Relaxed structures: Pm-3m TlBr(110) on Pm-3m SrTiO3(110)

1 cell of TlBr(110) on 1 of SrTiO3(110), with [001] along [001]; the film is strained by −1.3% and −1.3% in the plane and +1.1% along its normal. The learned potential PET-MAD placed the film on the substrate, for up to three pairs of terminations. DFT then relaxed up to 6 Å on each side of the interface, with the rest of the substrate held and the rest of the film rigid, and the same atoms of each slab alone.

The interface (7 Br, 21 O, 7 Sr, 7 Ti and 7 Tl atoms), relaxed in r2SCAN+rVV10:
49
Lattice="3.902 0 0 0 5.5182 0 0 0 51.2" pbc="T T F"
O 1.954 4.438 6.832
O 0.002 2.602 7.737
Sr 0.001 0.075 7.914
Ti 1.952 3.034 7.86
O 1.952 1.203 9.15
O 1.95 3.964 9.41
Ti 1.953 0.065 10.638
O 0 5.502 10.645
Sr 0.001 2.793 10.684
O 1.951 1.38 12.03
O 1.951 4.139 12.03
Sr 0 0 13.41
O 0 2.759 13.41
Ti 1.951 2.759 13.41
O 1.951 1.38 14.789
O 1.951 4.139 14.789
O 0 0 16.169
Ti 1.951 0 16.169
Sr 0 2.759 16.169
O 1.951 1.38 17.549
O 1.951 4.139 17.549
Sr 0 0 18.928
O 0 2.759 18.928
Ti 1.951 2.759 18.928
O 1.952 4.165 20.244
O 1.952 1.406 20.372
Sr 3.9 2.763 21.65
Ti 1.946 0.022 21.698
O 0.001 5.482 21.692
O 1.951 3.916 22.884
O 1.952 1.134 23.226
Sr 3.901 0.068 24.447
O 0.001 2.622 24.439
Ti 1.95 2.914 24.41
O 1.952 4.288 25.523
Br 1.951 1.388 27.069
Tl 3.9 3.922 27.467
Tl 0.001 1.215 30.171
Br 1.953 4.005 30.296
Br 1.955 1.24 33.019
Tl 0.004 3.999 33.019
Tl 0.004 1.24 35.845
Br 1.955 3.999 35.845
Br 1.955 1.24 38.671
Tl 0.004 3.999 38.671
Tl 3.899 1.243 41.565
Br 1.944 4.003 41.572
Br 1.938 1.247 44.326
Tl 3.89 3.995 44.309

The strained slab of Pm-3m TlBr(110) alone (7 Br and 7 Tl atoms), relaxed in r2SCAN+rVV10:
14
Lattice="3.902 0 0 0 5.5182 0 0 0 30.24" pbc="T T F"
Br 1.951 1.243 6.637
Tl 0.004 3.997 6.657
Tl 0.007 1.242 9.402
Br 1.956 4 9.398
Br 1.963 1.24 12.295
Tl 0.012 3.999 12.295
Tl 0.012 1.24 15.122
Br 1.963 3.999 15.122
Br 1.963 1.24 17.948
Tl 0.012 3.999 17.948
Tl 0.005 1.243 20.841
Br 1.953 4.003 20.848
Br 1.947 1.247 23.603
Tl 3.898 3.995 23.585
